Relaxed crystal structures

MnAl6C5 (P2/c), relaxed in r2SCAN:
{"group": "P2/c", "cell": {"a": 14.239, "b": 3.357, "c": 5.804, "beta": 97.83}, "sites": [["Mn", "2e", 0, 0.2009, 0.25], ["Al", "4g", 0.1427, 0.2622, 0.964], ["Al", "4g", 0.2698, 0.243, 0.6729], ["Al", "4g", 0.4296, 0.2519, 0.0596], ["C", "2f", 0.5, 0.7518, 0.25], ["C", "4g", 0.1122, 0.2397, 0.62], ["C", "4g", 0.2938, 0.2562, 0.0144]]}

MnAl4C2 (C2/m), relaxed in r2SCAN:
{"group": "C2/m", "cell": {"a": 20.422, "b": 3.353, "c": 5.793, "beta": 95.3}, "sites": [["Mn", "4i", 0.2491, 0, 0.2256], ["Al", "4i", 0.0466, 0, 0.1818], ["Al", "4i", 0.1548, 0, 0.8698], ["Al", "4i", 0.3434, 0, 0.6027], ["Al", "4i", 0.4554, 0, 0.3183], ["C", "4i", 0.0606, 0, 0.8526], ["C", "4i", 0.4388, 0, 0.6464]]}

Mn3Al6C2 (C2), relaxed in r2SCAN:
{"group": "C2", "cell": {"a": 30.886, "b": 3.217, "c": 5.991, "beta": 94.98}, "sites": [["Mn", "4c", 0.004, 0, 0.2518], ["Mn", "4c", 0.0959, 0.0032, 0.7937], ["Mn", "4c", 0.0955, 0.993, 0.2925], ["Al", "4c", 0.047, 0.4981, 0.5328], ["Al", "4c", 0.0468, 0.5012, 0.009], ["Al", "4c", 0.1474, 0.4417, 0.5673], ["Al", "4c", 0.1475, 0.5553, 0.065], ["Al", "4c", 0.2202, 0.1898, 0.8954], ["Al", "4c", 0.2203, 0.8034, 0.3955], ["C", "4c", 0.2095, 0.3028, 0.5709], ["C", "4c", 0.2097, 0.6905, 0.0715]]}

Mn3Al22C14 (P2/c), relaxed in r2SCAN:
{"group": "P2/c", "cell": {"a": 48.42, "b": 3.328, "c": 5.808, "beta": 90.38}, "sites": [["Mn", "2a", 0, 0, 0], ["Mn", "4g", 0.0581, -0.0067, 0.0028], ["Al", "4g", 0.0287, 0.5016, 0.7513], ["Al", "4g", 0.0912, 0.5797, 0.7534], ["Al", "4g", 0.1376, 0.7803, 0.0633], ["Al", "4g", 0.1754, 0.729, 0.7357], ["Al", "4g", 0.2219, 0.7579, 0.0708], ["Al", "4g", 0.263, 0.7476, 0.4047], ["Al", "4g", 0.3095, 0.7502, 0.7402], ["Al", "4g", 0.3471, 0.7499, 0.4102], ["Al", "4g", 0.3936, 0.75, 0.7457], ["Al", "4g", 0.4347, 0.75, 0.0795], ["Al", "4g", 0.4812, 0.75, 0.415], ["C", "4g", 0.1307, 0.7188, 0.733], ["C", "4g", 0.1824, 0.769, 0.0679], ["C", "4g", 0.2424, 0.7473, 0.7378], ["C", "4g", 0.3025, 0.7499, 0.4075], ["C", "4g", 0.3541, 0.7501, 0.7428], ["C", "4g", 0.4141, 0.75, 0.4126], ["C", "4g", 0.4742, 0.75, 0.0824]]}

Mn2Al15C8 (P2/c), relaxed in r2SCAN:
{"group": "P2/c", "cell": {"a": 32.172, "b": 3.349, "c": 5.822, "beta": 93.76}, "sites": [["Al", "2a", 0, 0, 0], ["Mn", "4g", 0.0431, 0.5063, 0.7656], ["Al", "4g", 0.0874, -0.0022, 0.0319], ["Al", "4g", 0.1427, 0.6204, 0.8012], ["Al", "4g", 0.2126, 0.7735, 0.1445], ["Al", "4g", 0.2697, 0.7335, 0.8342], ["Al", "4g", 0.3397, 0.7565, 0.1926], ["Al", "4g", 0.4016, 0.7479, 0.5476], ["Al", "4g", 0.4716, 0.7501, 0.9061], ["C", "4g", 0.2025, 0.7259, 0.8096], ["C", "4g", 0.2801, 0.7647, 0.1705], ["C", "4g", 0.3707, 0.7479, 0.8701], ["C", "4g", 0.4612, 0.7499, 0.5695]]}

Mn3Al4Si2C2 (C2/c), relaxed in r2SCAN:
{"group": "C2/c", "cell": {"a": 29.024, "b": 3.32, "c": 5.755, "beta": 94.69}, "sites": [["Mn", "4a", 0, 0, 0], ["Mn", "8f", 0.0994, -0.0041, 0.0421], ["Al", "8f", 0.0487, 0.5013, 0.7703], ["Si", "8f", 0.1436, 0.5553, 0.8081], ["Al", "8f", 0.218, 0.835, 0.148], ["C", "8f", 0.2075, 0.666, 0.8213]]}

Mn3Al6C2 (I4/mmm), relaxed in r2SCAN:
{"group": "I4/mmm", "cell": {"a": 2.923, "c": 32.256}, "sites": [["Mn", "2a", 0, 0, 0], ["Mn", "4e", 0, 0, 0.1011], ["Al", "4e", 0, 0, 0.2211], ["Al", "4e", 0, 0, 0.3483], ["Al", "4e", 0, 0, 0.4494], ["C", "4e", 0, 0, 0.2866]]}

Mn3Al18C11 (P2/c), relaxed in r2SCAN:
{"group": "P2/c", "cell": {"a": 40.135, "b": 3.325, "c": 5.816, "beta": 92.3}, "sites": [["Mn", "2a", 0, 0, 0], ["Mn", "4g", 0.0702, 0.9933, 0.0199], ["Al", "4g", 0.0347, 0.5015, 0.2599], ["Al", "4g", 0.1101, 0.579, 0.2822], ["Al", "4g", 0.1662, 0.7803, 0.9908], ["Al", "4g", 0.2117, 0.729, 0.3328], ["Al", "4g", 0.2679, 0.7579, 0.0161], ["Al", "4g", 0.3175, 0.7477, 0.6986], ["Al", "4g", 0.3736, 0.7502, 0.3814], ["Al", "4g", 0.4191, 0.7499, 0.7259], ["Al", "4g", 0.4752, 0.75, 0.4087], ["C", "4g", 0.1578, 0.7187, 0.3181], ["C", "4g", 0.2202, 0.769, 0.0037], ["C", "4g", 0.2927, 0.7473, 0.3573], ["C", "4g", 0.3652, 0.7499, 0.7111], ["C", "4g", 0.4275, 0.7501, 0.3962], ["C", "2f", 0.5, 0.25, 0.25]]}

MnAl6C4 (P-3m1), relaxed in r2SCAN:
{"group": "P-3m1", "cell": {"a": 3.331, "c": 28.899}, "sites": [["Mn", "2d", "1/3", "2/3", 0.0343], ["Al", "2d", "1/3", "2/3", 0.8981], ["Al", "2c", 0, 0, 0.1802], ["Al", "2d", "1/3", "2/3", 0.7564], ["Al", "2c", 0, 0, 0.3216], ["Al", "2d", "1/3", "2/3", 0.3905], ["Al", "2d", "1/3", "2/3", 0.5316], ["C", "2d", "1/3", "2/3", 0.8312], ["C", "2c", 0, 0, 0.2554], ["C", "2d", "1/3", "2/3", 0.644], ["C", "2d", "1/3", "2/3", 0.4567]]}

Mn2Al8C5 (R-3m), relaxed in r2SCAN:
{"group": "R-3m", "cell": {"a": 3.327, "c": 61.78}, "sites": [["Mn", "6c", 0, 0, 0.3173], ["Al", "6c", 0, 0, 0.3811], ["Al", "6c", 0, 0, 0.0844], ["Al", "6c", 0, 0, 0.4474], ["Al", "6c", 0, 0, 0.1506], ["C", "6c", 0, 0, 0.4124], ["C", "6c", 0, 0, 0.1196], ["C", "3b", 0, 0, 0.5]]}

Mn2Al9C5N (P3m1), relaxed in r2SCAN:
{"group": "P3m1", "cell": {"a": 3.323, "c": 22.664}, "sites": [["Mn", "1a", 0, 0, 0.0429], ["Mn", "1b", "1/3", "2/3", 0.9555], ["Al", "1b", "1/3", "2/3", 0.129], ["Al", "1a", 0, 0, 0.2261], ["Al", "1b", "1/3", "2/3", 0.3147], ["Al", "1a", 0, 0, 0.403], ["Al", "1b", "1/3", "2/3", 0.5006], ["Al", "1c", "2/3", "1/3", 0.5885], ["Al", "1a", 0, 0, 0.6879], ["Al", "1c", "2/3", "1/3", 0.7689], ["Al", "1a", 0, 0, 0.8688], ["C", "1b", "1/3", "2/3", 0.2143], ["C", "1b", "1/3", "2/3", 0.4161], ["C", "1a", 0, 0, 0.5448], ["C", "1c", "2/3", "1/3", 0.6731], ["C", "1a", 0, 0, 0.7836], ["N", "1a", 0, 0, 0.3149]]}
